Relaxed structures from a DFT study of interstitial H in amorphous Ga-Zn oxide (Ga:Zn = 5:1)

They can include metastable forms and reference structures, such as a clean host or a free molecule. Learned potentials proposed many of the starting structures, and made any amorphous part.

A periodic cell (Ga60HO102Zn12, charge +1), relaxed in r2SCAN:
175
Lattice="12.8299 0 0 0 12.8299 0 0 0 12.8299" pbc="T T T"
Ga 5.46 3.659 0.109
O 9.49 8.51 0.063
O 10.078 4.653 0.182
O 12.107 6.584 0.332
O 0.085 4.018 0.438
Ga 5.538 6.953 0.414
O 3.117 3.307 0.565
Ga 11.178 8.18 0.567
O 3.82 0.703 0.656
O 0.07 11.626 0.664
Ga 0.25 2.22 0.815
O 4.828 5.253 0.826
O 11.401 1.489 0.919
Ga 8.519 4.068 0.977
O 4.164 7.992 0.968
Ga 7.178 1.269 1.115
Ga 3.785 11.808 1.083
Ga 3.003 5.09 1.158
O 5.542 11.142 1.194
Ga 8.823 11.372 1.223
O 8.817 2.251 1.319
Ga 11.636 5.045 1.355
O 5.882 2.513 1.472
Ga 8.392 8.257 1.482
O 2.809 10.316 1.508
Ga 11.516 12.507 1.465
O 6.857 7.212 1.635
Ga 3.205 1.91 1.8
Zn 0.846 9.985 1.751
O 1.488 7.981 1.885
O 1.395 1.566 2.139
O 7.605 12.61 2.081
O 7.983 9.937 2.173
O 11.257 8.706 2.36
O 10.3 11.435 2.407
O 7.893 4.485 2.599
O 9.136 6.91 2.579
Zn 3.508 8.736 2.611
Zn 10.267 2.147 2.658
O 11.131 3.847 2.795
O 2.249 5.228 2.82
Ga 6.557 11.013 2.82
O 12.132 6.108 3.003
Ga 1.088 6.69 3.125
Zn 6.274 3.453 3.204
Ga 7.375 6.18 3.176
O 11.993 0.481 3.259
O 3.799 2.553 3.394
Ga 10.638 7.377 3.502
O 12.818 10.449 3.458
O 4.418 12.448 3.486
Ga 10.966 10.204 3.632
O 5.367 9.83 3.746
Ga 0.858 0.948 3.84
O 5.896 5.154 3.967
Zn 2.374 3.797 4.146
O 9.458 1.161 4.197
O 6.394 1.796 4.22
O 2.765 9.787 4.222
Ga 4.636 1.211 4.369
Ga 11.484 4.748 4.386
O 4.2 7.414 4.425
O 7.182 11.7 4.542
Ga 7.753 0.627 4.554
O 7.265 7.394 4.614
O 10.075 8.858 4.624
Ga 4.154 11.013 4.592
O 1.074 2.532 4.677
Ga 10.966 0.3 4.806
O 1.332 7.2 4.845
Ga 1.177 10.723 4.752
O 1.756 12.465 4.81
O 10.488 6.205 5
Ga 4.664 5.764 5.117
Ga 5.739 8.502 5.053
O 10.907 11.362 5.294
O 0.212 4.782 5.499
Ga 2.718 8.33 5.529
Ga 8.557 8.388 5.571
O 10.8 3.505 5.743
O 3.487 4.444 5.673
O 12.144 1.04 5.966
Ga 12.677 2.924 6.02
O 3.929 1.462 6.089
O 7.082 9.377 6.086
O 1.299 9.71 6.267
Ga 7.249 11.328 6.406
O 4.187 11.495 6.361
O 7.522 0.445 6.496
Ga 1.113 6.054 6.524
O 4.41 8.881 6.453
Zn 2.712 12.8 6.614
Ga 4.214 3.131 6.741
Ga 10.879 6.751 6.692
O 5.351 6.154 6.908
O 6.125 3.296 6.985
O 2.574 7.138 7
O 9.427 7.784 7.115
Ga 10.57 11.177 7.11
Ga 9.749 4.031 7.189
O 12.567 7.268 7.195
O 8.84 10.684 7.192
Ga 7.268 1.898 7.547
O 8.345 5.295 7.454
Ga 0.24 8.996 7.539
Ga 6.585 5.018 7.647
O 0.497 2.463 7.657
Ga 12.63 0.711 7.85
Ga 4.651 10.267 7.826
Ga 4.191 7.3 7.907
O 1.261 12.358 7.874
O 8.991 2.511 7.96
O 10.806 5.365 7.966
O 11.508 9.86 8.024
O 6.412 10.854 8.089
O 10.974 12.691 8.067
O 1.085 5.088 8.21
Ga 7.811 9.599 8.422
O 3.829 3.458 8.537
Ga 9.063 6.698 8.783
Zn 9.819 1.062 9
O 7.496 7.812 8.981
O 4.657 8.72 8.98
O 1.293 9.212 9.021
Ga 1.708 10.988 9.065
O 3.537 11.273 9.066
O 6.41 1.654 9.225
Ga 2.624 4.821 9.162
Zn 0.22 3.31 9.321
Zn 12.225 6.218 9.299
O 3.544 6.353 9.448
O 6.324 4.64 9.478
Ga 5.3 3.106 9.638
O 10.644 7.477 9.569
Ga 10.655 9.277 9.632
O 12.515 1.343 9.787
O 8.95 9.965 9.833
Zn 2.216 7.717 10.052
O 8.764 12.755 10.108
O 8.965 5.392 10.319
Zn 5.966 8.153 10.285
O 2.931 0.928 10.461
O 11.999 4.489 10.541
Ga 7.101 0.538 10.586
O 1.894 3.844 10.633
Ga 3.958 12.204 10.623
Ga 1.045 0.595 10.735
H 11.122 2.194 10.735
O 0.676 6.648 10.695
O 0.965 11.582 10.69
O 10.184 2.459 10.891
O 11.121 10.535 10.929
O 5.783 12.158 10.937
Ga 7.245 5.327 10.966
Ga 10.285 4.392 11.176
Ga 9.362 11.293 11.168
O 4.706 2.994 11.358
O 6.233 6.702 11.547
Ga 2.871 2.475 11.666
Ga 0.696 5.026 11.697
O 2.281 8.604 11.749
O 5.463 9.254 11.811
Ga 12.665 10.725 11.908
O 3.595 11.194 12.089
O 7.545 1.293 12.157
O 1.216 1.663 12.197
Ga 6.162 10.857 12.284
O 7.223 4.199 12.432
O 7.97 10.955 12.378
Zn 9.63 1.355 12.482
Ga 3.689 9.356 12.572
O 2.004 5.912 12.744
O 12.701 9.077 12.749
Ga 1.117 7.574 12.812
O 10.046 12.277 12.804

A periodic cell (Ga60HO102Zn12, charge +1), relaxed in HSE06:
175
Lattice="12.8299 0 0 0 12.8299 0 0 0 12.8299" pbc="T T T"
Ga 5.459 3.658 0.111
O 9.499 8.489 0.077
O 10.074 4.662 0.187
O 12.115 6.586 0.342
O 0.072 4.013 0.431
Ga 5.539 6.938 0.421
O 3.112 3.293 0.564
Ga 11.186 8.178 0.576
O 3.814 0.688 0.677
O 0.053 11.627 0.655
Ga 0.243 2.217 0.809
O 4.809 5.248 0.815
O 11.401 1.483 0.925
Ga 8.516 4.073 0.976
O 4.192 8.012 0.959
Ga 7.185 1.275 1.115
Ga 3.789 11.793 1.075
Ga 2.989 5.071 1.154
O 5.543 11.137 1.192
Ga 8.82 11.372 1.219
O 8.818 2.26 1.317
Ga 11.637 5.043 1.357
O 5.896 2.52 1.471
Ga 8.392 8.255 1.486
O 2.8 10.32 1.504
Ga 11.509 12.505 1.464
O 6.868 7.196 1.628
Zn 0.84 9.993 1.744
Ga 3.183 1.897 1.799
O 1.5 7.967 1.893
O 1.377 1.567 2.139
O 7.601 12.605 2.061
O 7.978 9.939 2.162
O 11.262 8.701 2.365
O 10.301 11.425 2.398
O 7.903 4.494 2.598
O 9.131 6.924 2.596
Zn 3.483 8.737 2.591
Zn 10.262 2.156 2.664
O 11.129 3.856 2.8
O 2.24 5.212 2.812
Ga 6.562 11.018 2.82
O 12.132 6.109 3.001
Ga 1.089 6.674 3.127
Zn 6.3 3.454 3.209
Ga 7.378 6.183 3.179
O 11.986 0.476 3.259
O 3.785 2.53 3.389
Ga 10.639 7.381 3.504
O 12.819 10.445 3.458
O 4.426 12.444 3.511
Ga 10.969 10.204 3.629
Ga 0.845 0.951 3.843
O 5.382 9.838 3.757
O 5.908 5.155 3.97
O 9.455 1.158 4.205
O 6.394 1.801 4.229
Zn 2.384 3.785 4.152
O 2.776 9.785 4.223
Ga 4.638 1.211 4.37
Ga 11.484 4.755 4.389
O 4.212 7.408 4.434
O 7.187 11.716 4.543
Ga 7.752 0.64 4.58
O 7.262 7.393 4.619
O 10.072 8.862 4.617
Ga 4.166 11.004 4.601
O 1.055 2.538 4.671
Ga 1.187 10.719 4.741
Ga 10.964 0.298 4.804
O 1.348 7.186 4.841
O 1.741 12.465 4.805
O 10.505 6.216 5.003
Ga 4.681 5.763 5.122
Ga 5.744 8.506 5.052
O 10.901 11.364 5.29
O 0.206 4.784 5.503
Ga 2.727 8.322 5.521
Ga 8.559 8.384 5.562
O 10.795 3.518 5.748
O 3.514 4.434 5.665
O 12.138 1.042 5.961
Ga 12.666 2.926 6.018
O 3.934 1.468 6.088
O 7.096 9.382 6.073
O 1.289 9.698 6.246
O 4.416 8.88 6.445
Ga 7.258 11.325 6.399
O 4.175 11.483 6.367
O 7.511 0.45 6.508
Ga 1.107 6.058 6.524
Zn 2.712 12.798 6.602
Ga 4.22 3.129 6.748
Ga 10.879 6.754 6.696
O 5.353 6.147 6.917
O 6.127 3.296 7.003
O 2.578 7.135 6.99
O 9.423 7.778 7.104
Ga 10.575 11.173 7.103
Ga 9.745 4.035 7.192
O 12.566 7.273 7.191
O 8.845 10.693 7.192
O 8.341 5.292 7.469
Ga 0.244 8.999 7.531
Ga 7.266 1.9 7.56
O 0.465 2.468 7.655
Ga 6.583 5.016 7.66
Ga 12.635 0.711 7.846
Ga 4.654 10.261 7.824
Ga 4.186 7.297 7.901
O 1.265 12.363 7.878
O 8.991 2.508 7.955
O 10.795 5.37 7.964
O 11.511 9.859 8.018
O 6.415 10.845 8.072
O 10.982 12.688 8.053
O 1.09 5.086 8.202
Ga 7.819 9.607 8.414
O 3.834 3.465 8.541
Ga 9.062 6.702 8.781
Zn 9.814 1.043 8.98
O 7.511 7.828 8.984
O 4.667 8.712 8.963
O 1.298 9.225 9.005
Ga 1.713 10.996 9.069
O 3.541 11.267 9.075
O 6.413 1.664 9.238
Ga 2.619 4.824 9.16
Zn 0.221 3.306 9.328
Zn 12.213 6.217 9.304
O 3.531 6.356 9.437
O 6.326 4.641 9.488
Ga 5.3 3.113 9.645
O 10.638 7.487 9.554
Ga 10.653 9.284 9.623
O 12.525 1.338 9.785
O 8.958 9.982 9.82
Zn 2.199 7.718 10.054
O 8.765 12.765 10.12
O 8.964 5.402 10.329
Zn 5.973 8.153 10.281
O 2.931 0.921 10.476
O 11.991 4.495 10.544
Ga 7.102 0.545 10.594
O 1.89 3.846 10.63
Ga 3.963 12.199 10.627
Ga 1.047 0.591 10.739
H 11.115 2.207 10.735
O 0.67 6.641 10.693
O 0.959 11.581 10.691
O 10.186 2.473 10.905
O 11.118 10.524 10.933
O 5.784 12.17 10.949
Ga 7.246 5.333 10.973
Ga 10.282 4.4 11.184
Ga 9.363 11.295 11.167
O 4.7 3.001 11.361
O 6.232 6.704 11.553
Ga 2.865 2.48 11.662
Ga 0.687 5.028 11.695
O 2.288 8.585 11.76
O 5.463 9.275 11.785
Ga 12.659 10.721 11.907
O 3.594 11.187 12.086
O 7.546 1.298 12.161
O 1.214 1.664 12.195
Ga 6.169 10.86 12.286
O 7.217 4.209 12.438
O 7.975 10.949 12.373
Zn 9.631 1.357 12.483
Ga 3.702 9.351 12.553
O 1.991 5.902 12.751
Ga 1.123 7.57 12.828
O 12.709 9.078 12.759
O 10.039 12.277 12.803

A periodic cell (Ga60HO102Zn12, charge +1), relaxed in r2SCAN:
175
Lattice="12.8299 0 0 0 12.8299 0 0 0 12.8299" pbc="T T T"
Ga 5.431 3.605 0.099
O 11.834 6.575 0.131
O 9.483 8.643 0.072
O 10.004 4.63 0.183
O 0.05 4.023 0.401
Ga 5.539 6.917 0.408
O 3.143 3.291 0.537
Ga 11.169 8.261 0.57
O 3.752 0.69 0.659
O 0.035 11.442 0.682
Ga 0.217 2.235 0.798
O 4.848 5.218 0.837
O 11.41 1.439 0.953
Ga 8.472 4.011 0.956
O 4.145 7.937 0.986
Ga 7.158 1.225 1.131
Ga 3.829 11.807 1.099
Ga 3.032 5.064 1.184
O 5.578 11.146 1.194
Ga 8.828 11.36 1.214
O 8.79 2.211 1.33
Ga 11.553 5.044 1.268
O 5.87 2.485 1.484
Ga 8.38 8.271 1.463
O 2.896 10.273 1.506
Ga 11.536 12.46 1.456
O 6.855 7.214 1.629
O 1.287 7.992 1.695
Ga 3.187 1.924 1.796
Zn 0.943 9.96 1.808
O 7.628 12.597 2.129
O 1.367 1.65 2.159
O 7.993 9.936 2.185
O 11.285 8.718 2.349
O 10.307 11.429 2.412
O 9.151 6.928 2.545
Zn 10.24 2.146 2.65
O 7.927 4.47 2.598
Zn 3.852 8.826 2.649
O 11.152 3.82 2.729
O 2.24 5.206 2.827
Ga 6.581 11.02 2.818
O 12.114 6.114 2.88
Ga 1.086 6.705 2.994
Zn 6.314 3.438 3.195
Ga 7.407 6.167 3.154
O 12.05 0.436 3.285
O 3.757 2.529 3.407
Ga 10.651 7.373 3.483
O 0.019 10.424 3.478
O 4.451 12.42 3.464
Ga 10.989 10.189 3.607
O 5.386 9.799 3.735
Ga 0.899 0.947 3.846
O 5.918 5.144 3.928
O 9.469 1.131 4.179
O 6.407 1.771 4.191
Zn 2.321 3.785 4.194
O 2.798 9.79 4.197
Ga 4.647 1.198 4.34
Ga 11.482 4.744 4.301
O 4.269 7.408 4.4
Ga 7.76 0.596 4.533
O 7.314 7.35 4.62
O 10.101 8.846 4.627
Ga 4.176 11.016 4.605
O 7.162 11.669 4.55
O 1.394 7.202 4.717
Ga 10.98 0.295 4.79
Ga 1.208 10.718 4.766
O 1.802 12.452 4.795
O 1.133 2.435 4.856
O 10.528 6.201 4.976
Ga 4.699 5.74 5.091
Ga 5.794 8.469 5.072
O 10.899 11.345 5.235
O 0.216 4.751 5.398
Ga 2.761 8.326 5.461
O 10.752 3.478 5.596
Ga 8.605 8.325 5.593
O 3.553 4.405 5.65
Ga 12.579 2.906 6.017
O 12.089 0.98 6.052
O 3.979 1.432 6.072
O 7.126 9.331 6.086
O 1.337 9.72 6.28
Ga 1.16 6.056 6.387
O 4.449 8.876 6.43
Ga 7.256 11.308 6.404
O 4.181 11.486 6.364
O 7.556 0.409 6.472
Zn 2.723 12.813 6.61
Ga 4.318 3.095 6.71
Ga 10.943 6.657 6.713
O 5.393 6.127 6.886
O 2.606 7.15 6.914
O 6.227 3.246 6.964
O 12.624 7.247 7.017
Ga 10.559 10.995 6.973
Ga 9.758 3.949 7.117
O 9.487 7.702 7.142
O 8.832 10.62 7.194
O 8.386 5.257 7.471
Ga 0.283 8.913 7.516
Ga 7.405 1.841 7.576
Ga 6.618 4.972 7.633
O 12.684 2.662 7.827
Ga 4.631 10.249 7.817
Ga 12.58 0.781 7.91
O 10.889 5.205 7.892
Ga 4.203 7.264 7.865
O 1.262 12.456 7.886
O 9.128 2.43 7.952
O 1.291 4.99 7.967
O 11.508 9.767 7.963
O 6.394 10.838 8.064
O 10.956 12.461 8.1
Ga 7.764 9.592 8.439
O 3.902 3.383 8.506
Zn 12.478 4.343 8.766
Ga 9.007 6.689 8.793
O 7.458 7.809 8.964
O 4.622 8.691 8.967
O 1.277 9.227 9.014
Ga 1.693 11.018 9.041
O 3.525 11.263 9.046
H 11.13 12.058 8.972
Ga 2.672 4.717 9.107
O 6.484 1.632 9.211
O 3.522 6.312 9.377
Zn 10.133 1.388 9.453
O 6.334 4.614 9.465
Ga 5.353 3.051 9.634
O 10.542 7.556 9.647
Ga 10.602 9.359 9.582
O 12.261 0.933 9.785
O 8.896 9.992 9.847
Zn 2.266 7.73 9.97
O 8.86 12.804 10.079
O 8.956 5.456 10.335
Zn 5.921 8.129 10.29
O 2.876 0.904 10.443
Ga 7.166 0.516 10.564
O 11.918 4.694 10.623
Ga 3.951 12.207 10.6
Ga 0.954 0.609 10.704
O 2.021 3.875 10.654
O 1.045 11.565 10.721
O 0.77 6.675 10.839
O 11.137 10.716 10.75
O 5.801 12.14 10.838
Zn 11.693 6.736 10.869
O 9.885 2.524 10.974
Ga 7.235 5.299 10.962
Ga 10.204 4.268 11.181
Ga 9.344 11.349 11.17
O 4.731 2.907 11.341
O 6.196 6.665 11.531
Ga 2.872 2.442 11.63
Ga 0.812 4.903 11.674
O 2.373 8.633 11.676
Ga 12.661 10.696 11.831
O 5.51 9.219 11.853
O 3.718 11.192 12.096
O 7.487 1.194 12.19
O 1.17 1.681 12.161
Ga 6.135 10.886 12.24
O 7.183 4.167 12.42
O 12.577 8.941 12.365
O 7.947 10.998 12.371
Zn 9.652 1.368 12.48
Ga 1.177 7.581 12.645
Ga 3.731 9.346 12.596
O 1.976 5.877 12.826
O 10.06 12.259 12.813

A periodic cell (Ga60HO102Zn12, charge +1), relaxed in HSE06:
175
Lattice="12.8299 0 0 0 12.8299 0 0 0 12.8299" pbc="T T T"
O 1.956 5.864 0.004
Ga 5.428 3.6 0.099
O 11.818 6.57 0.137
O 9.487 8.633 0.093
O 9.998 4.629 0.184
O 0.034 4.014 0.394
Ga 5.54 6.902 0.414
O 3.136 3.277 0.535
Ga 11.172 8.256 0.584
O 3.75 0.678 0.675
O 0.026 11.439 0.677
Ga 0.21 2.228 0.787
O 4.828 5.212 0.821
O 11.41 1.428 0.958
Ga 8.467 4.014 0.955
O 4.171 7.953 0.978
Ga 7.164 1.23 1.13
Ga 3.826 11.794 1.078
Ga 3.018 5.047 1.178
O 5.574 11.145 1.187
Ga 8.825 11.359 1.214
O 8.789 2.218 1.33
Ga 11.548 5.038 1.269
O 5.881 2.491 1.483
Ga 8.375 8.274 1.473
O 2.896 10.271 1.5
Ga 11.531 12.451 1.453
O 6.862 7.2 1.625
O 1.287 7.978 1.696
Ga 3.166 1.911 1.793
Zn 0.943 9.952 1.806
O 1.353 1.638 2.149
O 7.622 12.593 2.111
O 7.979 9.941 2.176
O 11.292 8.711 2.359
O 10.309 11.414 2.406
O 7.932 4.48 2.594
O 9.142 6.944 2.563
Zn 3.871 8.845 2.638
Zn 10.239 2.147 2.653
O 11.142 3.829 2.734
O 2.234 5.194 2.819
Ga 6.578 11.035 2.817
O 12.112 6.111 2.88
Ga 1.085 6.693 2.993
Zn 6.333 3.44 3.199
Ga 7.407 6.17 3.16
O 12.041 0.43 3.285
O 3.744 2.503 3.4
Ga 10.65 7.373 3.487
O 0.023 10.422 3.478
O 4.471 12.413 3.492
Ga 10.995 10.186 3.608
O 5.395 9.803 3.738
Ga 0.887 0.948 3.84
O 5.928 5.145 3.933
O 9.466 1.124 4.187
O 6.407 1.779 4.204
Zn 2.337 3.774 4.195
O 2.81 9.793 4.2
Ga 4.651 1.197 4.342
Ga 11.482 4.748 4.303
O 4.282 7.403 4.408
Ga 7.758 0.609 4.558
O 7.311 7.346 4.63
O 10.097 8.847 4.624
Ga 4.188 11.008 4.619
O 7.163 11.686 4.552
O 1.407 7.19 4.711
Ga 10.98 0.289 4.79
O 1.103 2.447 4.829
Ga 1.218 10.718 4.755
O 1.79 12.457 4.789
O 10.538 6.207 4.977
Ga 4.714 5.741 5.098
Ga 5.8 8.473 5.072
O 10.897 11.343 5.237
O 0.205 4.756 5.407
Ga 2.77 8.318 5.449
O 10.746 3.489 5.602
O 3.577 4.395 5.643
Ga 8.607 8.321 5.589
Ga 12.569 2.909 6.012
O 12.08 0.985 6.05
O 3.98 1.44 6.071
O 7.139 9.34 6.07
O 1.326 9.712 6.258
Ga 1.156 6.063 6.385
O 4.455 8.881 6.42
Ga 7.264 11.307 6.399
O 4.173 11.479 6.373
O 7.55 0.414 6.484
Zn 2.724 12.813 6.6
Ga 4.323 3.095 6.717
Ga 10.946 6.656 6.714
O 5.394 6.12 6.896
O 2.613 7.147 6.9
O 6.228 3.245 6.985
O 12.623 7.255 7.01
Ga 10.562 10.995 6.973
Ga 9.752 3.955 7.119
O 9.486 7.693 7.136
O 8.836 10.627 7.193
O 8.384 5.258 7.484
Ga 0.283 8.921 7.504
Ga 7.404 1.843 7.589
Ga 6.619 4.971 7.646
O 12.696 2.661 7.816
Ga 4.635 10.244 7.817
Ga 12.589 0.783 7.901
O 10.888 5.206 7.887
Ga 4.198 7.261 7.86
O 1.268 12.457 7.887
O 9.123 2.438 7.951
O 1.293 5 7.966
O 11.507 9.766 7.962
O 6.398 10.831 8.05
O 10.969 12.457 8.092
Ga 7.773 9.604 8.436
O 3.907 3.391 8.51
Zn 12.478 4.343 8.756
Ga 9.008 6.698 8.797
O 4.635 8.683 8.949
O 7.475 7.828 8.968
O 1.283 9.237 8.993
Ga 1.698 11.024 9.044
H 11.149 12.067 8.963
Ga 2.669 4.721 9.106
O 3.529 11.257 9.053
O 6.486 1.64 9.223
O 3.507 6.317 9.367
Zn 10.13 1.392 9.457
O 6.335 4.615 9.475
Ga 5.353 3.056 9.639
Ga 10.601 9.364 9.579
O 10.536 7.564 9.652
O 12.271 0.932 9.769
O 8.905 10.008 9.837
Zn 2.247 7.73 9.972
O 8.859 12.809 10.093
O 8.954 5.46 10.341
Zn 5.927 8.132 10.289
O 2.873 0.898 10.451
Ga 7.166 0.519 10.572
O 11.912 4.699 10.62
Ga 3.954 12.205 10.601
Ga 0.953 0.604 10.7
O 2.016 3.884 10.654
O 1.03 11.563 10.716
O 11.136 10.702 10.761
O 0.761 6.676 10.851
Zn 11.684 6.737 10.879
O 5.799 12.151 10.855
O 9.899 2.527 10.979
Ga 7.236 5.305 10.968
Ga 10.202 4.27 11.185
Ga 9.35 11.351 11.172
O 4.723 2.913 11.342
O 6.203 6.671 11.538
Ga 2.863 2.448 11.622
Ga 0.798 4.903 11.674
O 2.379 8.614 11.683
O 5.506 9.24 11.83
Ga 12.659 10.688 11.835
O 1.163 1.683 12.15
O 3.701 11.187 12.087
O 7.489 1.198 12.192
Ga 6.147 10.886 12.242
O 7.176 4.175 12.425
O 12.581 8.938 12.383
O 7.955 10.994 12.366
Zn 9.652 1.37 12.485
Ga 3.739 9.342 12.581
Ga 1.179 7.576 12.65
O 10.056 12.258 12.817

A periodic cell (Ga60HO102Zn12, charge -1), relaxed in r2SCAN:
175
Lattice="12.8299 0 0 0 12.8299 0 0 0 12.8299" pbc="T T T"
Ga 5.443 3.699 0.139
O 10.088 4.719 0.114
O 12.244 6.736 0.146
Ga 1.28 7.638 0.227
O 9.943 12.514 0.168
Ga 11.255 8.376 0.274
O 0.137 4.095 0.402
Ga 5.523 6.945 0.43
O 0.264 9.24 0.365
O 3.115 3.269 0.585
O 12.796 11.798 0.564
O 3.812 0.674 0.654
Ga 0.266 2.295 0.836
O 4.741 5.293 0.836
O 4.295 8.235 0.836
O 11.409 1.645 1.019
Ga 8.562 4.141 0.973
Ga 3.787 11.766 1.032
Ga 7.16 1.318 1.107
Ga 2.907 5.039 1.135
O 5.538 11.1 1.119
Ga 11.655 5.17 1.203
Ga 8.798 11.461 1.248
O 8.787 2.309 1.312
Ga 8.432 8.254 1.428
Ga 11.42 12.637 1.441
O 5.846 2.546 1.504
O 6.854 7.212 1.625
Ga 3.222 1.872 1.824
Zn 0.832 10.411 1.822
O 2.724 10.627 1.906
O 1.827 7.775 2.025
O 7.948 9.96 2.071
O 7.521 12.647 2.091
O 1.393 1.685 2.227
O 11.095 8.818 2.179
Zn 3.47 8.861 2.514
O 10.266 11.531 2.48
O 11.101 3.953 2.645
O 7.943 4.494 2.618
O 9.12 6.904 2.551
Zn 10.218 2.249 2.687
O 2.171 5.037 2.812
Ga 6.506 11.018 2.81
O 12.15 6.206 2.85
Zn 6.359 3.435 3.224
Ga 7.388 6.186 3.161
Ga 1.139 6.561 3.182
O 12.059 0.45 3.299
O 3.79 2.447 3.448
Ga 10.65 7.459 3.361
O 12.775 10.38 3.535
Ga 10.918 10.222 3.591
O 4.607 12.4 3.558
O 5.316 9.781 3.696
Ga 0.893 0.951 3.919
O 5.903 5.134 3.923
O 9.484 1.124 4.182
O 6.452 1.792 4.236
Zn 2.376 3.683 4.192
Ga 11.392 4.802 4.248
O 2.747 9.697 4.319
Ga 4.71 1.176 4.426
Ga 7.776 0.566 4.532
O 4.192 7.335 4.465
O 10.025 8.89 4.536
O 7.267 11.626 4.505
O 7.249 7.37 4.603
Ga 4.107 10.969 4.578
Ga 10.98 0.237 4.795
Ga 1.167 10.66 4.805
O 1.825 12.39 4.765
O 1.141 2.447 4.947
O 10.537 6.309 4.882
O 1.338 7.071 4.894
Ga 5.704 8.459 5.019
Ga 4.707 5.697 5.127
O 10.636 3.489 5.42
O 0.086 4.751 5.406
O 10.897 11.345 5.391
Ga 8.537 8.402 5.527
Ga 2.712 8.227 5.562
O 3.511 4.392 5.655
O 12.221 0.97 5.96
Ga 12.446 2.939 5.963
O 7.038 9.382 5.995
O 3.954 1.41 6.13
O 1.229 9.621 6.294
Ga 7.218 11.27 6.394
O 4.176 11.409 6.372
O 7.416 0.373 6.467
Ga 1.088 5.924 6.506
O 4.409 8.784 6.487
Ga 10.861 6.721 6.616
Zn 2.72 12.746 6.597
Ga 4.187 3.101 6.784
O 5.389 6.09 6.901
O 6.096 3.26 6.951
O 9.417 7.764 7.033
O 2.528 7.048 7.056
Ga 9.999 3.784 7.197
O 12.563 7.184 7.213
O 8.818 10.624 7.191
Ga 10.537 11.171 7.221
Ga 7.21 1.836 7.533
O 8.38 5.236 7.456
Ga 6.636 4.938 7.631
Ga 0.189 8.924 7.589
O 11.712 2.774 7.697
O 1.18 12.301 7.746
Ga 12.471 0.669 7.819
Ga 4.628 10.185 7.845
O 8.898 2.46 7.883
O 1.206 4.59 7.9
O 10.816 5.337 7.852
Ga 4.196 7.196 7.888
O 6.394 10.768 8.112
O 11.505 9.855 8.152
O 10.854 12.714 8.172
Ga 7.877 9.644 8.511
O 3.773 3.412 8.557
Ga 9.007 6.606 8.676
O 7.532 7.854 8.957
O 4.545 8.642 9.008
O 1.301 9.202 9.018
Ga 1.649 10.994 8.992
O 3.495 11.241 9.075
Zn 9.82 1.287 9.206
O 6.272 1.667 9.187
Zn 12.815 3.406 9.155
Ga 2.499 4.815 9.188
Zn 12.061 6.192 9.28
O 0.205 1.461 9.418
O 3.605 6.234 9.41
O 6.309 4.641 9.478
O 10.548 7.387 9.47
Ga 5.235 3.148 9.646
Ga 10.679 9.156 9.764
Zn 2.269 7.68 9.943
O 9.073 10.03 9.876
O 8.524 12.82 9.926
O 0.928 6.278 10.153
Zn 6.005 8.087 10.179
O 8.921 5.393 10.297
O 2.978 0.888 10.533
O 11.943 4.535 10.549
Ga 6.972 0.638 10.583
O 0.866 11.6 10.617
Ga 1.096 0.608 10.721
O 1.918 3.804 10.68
Ga 3.925 12.136 10.653
O 9.973 2.468 10.815
H 10.896 11.81 10.77
Ga 7.229 5.337 10.967
Ga 9.369 11.556 11.027
O 5.714 12.203 11.015
Ga 10.206 4.266 11.096
O 11.537 9.435 11.336
O 4.709 3.017 11.39
O 6.182 6.716 11.538
O 5.555 9.404 11.522
Ga 0.713 5.044 11.606
Ga 2.869 2.471 11.676
O 2.307 8.481 11.68
Ga 12.791 10.633 11.94
O 3.416 11.095 12.097
O 7.441 1.359 12.153
O 1.186 1.644 12.213
Ga 3.832 9.276 12.204
Ga 6.288 10.888 12.26
O 8.078 11.039 12.316
Zn 9.644 1.524 12.438
O 7.192 4.289 12.496
O 2.017 5.94 12.675
O 9.459 8.323 12.793
